Relaxed crystal structures

Ti2MoH2 (I4/mmm), relaxed in r2SCAN:
{"group": "I4/mmm", "cell": {"a": 3.22, "c": 10.188}, "sites": [["Ti", "4e", 0, 0, 0.3529], ["Mo", "2a", 0, 0, 0], ["H", "4d", 0, 0.5, 0.25]]}

Ti2RhH2 (I4/mmm), relaxed in r2SCAN:
{"group": "I4/mmm", "cell": {"a": 2.946, "c": 11.689}, "sites": [["Ti", "4e", 0, 0, 0.3555], ["Rh", "2a", 0, 0, 0], ["H", "4d", 0, 0.5, 0.25]]}

Ti2IrH2 (I4/mmm), relaxed in r2SCAN:
{"group": "I4/mmm", "cell": {"a": 2.935, "c": 11.827}, "sites": [["Ti", "4e", 0, 0, 0.3561], ["Ir", "2a", 0, 0, 0], ["H", "4d", 0, 0.5, 0.25]]}

Ti2PtH2 (I4/mmm), relaxed in r2SCAN:
{"group": "I4/mmm", "cell": {"a": 2.891, "c": 12.397}, "sites": [["Ti", "4e", 0, 0, 0.3488], ["Pt", "2a", 0, 0, 0], ["H", "4d", 0, 0.5, 0.25]]}

Ti2NbH2 (I4/mmm), relaxed in r2SCAN:
{"group": "I4/mmm", "cell": {"a": 3.277, "c": 10.465}, "sites": [["Ti", "4e", 0, 0, 0.3456], ["Nb", "2a", 0, 0, 0], ["H", "4d", 0, 0.5, 0.25]]}

Sc2TcH2 (I4/mmm), relaxed in PBE:
{"group": "I4/mmm", "cell": {"a": 3.222, "c": 11.952}, "sites": [["Sc", "4e", 0, 0, 0.3592], ["Tc", "2a", 0, 0, 0], ["H", "4d", 0, 0.5, 0.25]]}

Zr2RhH2 (I4/mmm), relaxed in r2SCAN:
{"group": "I4/mmm", "cell": {"a": 3.212, "c": 12.2}, "sites": [["Zr", "4e", 0, 0, 0.361], ["Rh", "2a", 0, 0, 0], ["H", "4d", 0, 0.5, 0.25]]}

Ti2RhH2 (I4/mmm), relaxed in PBE:
{"group": "I4/mmm", "cell": {"a": 2.938, "c": 11.592}, "sites": [["Ti", "4e", 0, 0, 0.3448], ["Rh", "2a", 0, 0, 0], ["H", "4e", 0, 0, 0.1762]]}

Ti2AgH2 (I4/mmm), relaxed in PBE:
{"group": "I4/mmm", "cell": {"a": 2.812, "c": 13.676}, "sites": [["Ti", "4e", 0, 0, 0.3351], ["Ag", "2a", 0, 0, 0], ["H", "4e", 0, 0, 0.1939]]}

Ti2PtH2 (I4/mmm), relaxed in r2SCAN:
{"group": "I4/mmm", "cell": {"a": 2.806, "c": 12.721}, "sites": [["Ti", "4e", 0, 0, 0.3435], ["Pt", "2a", 0, 0, 0], ["H", "4e", 0, 0, 0.1941]]}

Nb2RuH2 (I4/mmm), relaxed in PBE:
{"group": "I4/mmm", "cell": {"a": 2.951, "c": 12.355}, "sites": [["Nb", "4e", 0, 0, 0.3498], ["Ru", "2a", 0, 0, 0], ["H", "4e", 0, 0, 0.1816]]}

Nb2RuH2 (I4/mmm), relaxed in r2SCAN:
{"group": "I4/mmm", "cell": {"a": 2.947, "c": 12.247}, "sites": [["Nb", "4e", 0, 0, 0.3497], ["Ru", "2a", 0, 0, 0], ["H", "4e", 0, 0, 0.1768]]}

Nb2RhH2 (I4/mmm), relaxed in PBE:
{"group": "I4/mmm", "cell": {"a": 2.895, "c": 12.794}, "sites": [["Nb", "4e", 0, 0, 0.3491], ["Rh", "2a", 0, 0, 0], ["H", "4e", 0, 0, 0.1916]]}

Nb2OsH2 (I4/mmm), relaxed in r2SCAN:
{"group": "I4/mmm", "cell": {"a": 2.895, "c": 12.779}, "sites": [["Nb", "4e", 0, 0, 0.35], ["Os", "2a", 0, 0, 0], ["H", "4e", 0, 0, 0.1909]]}
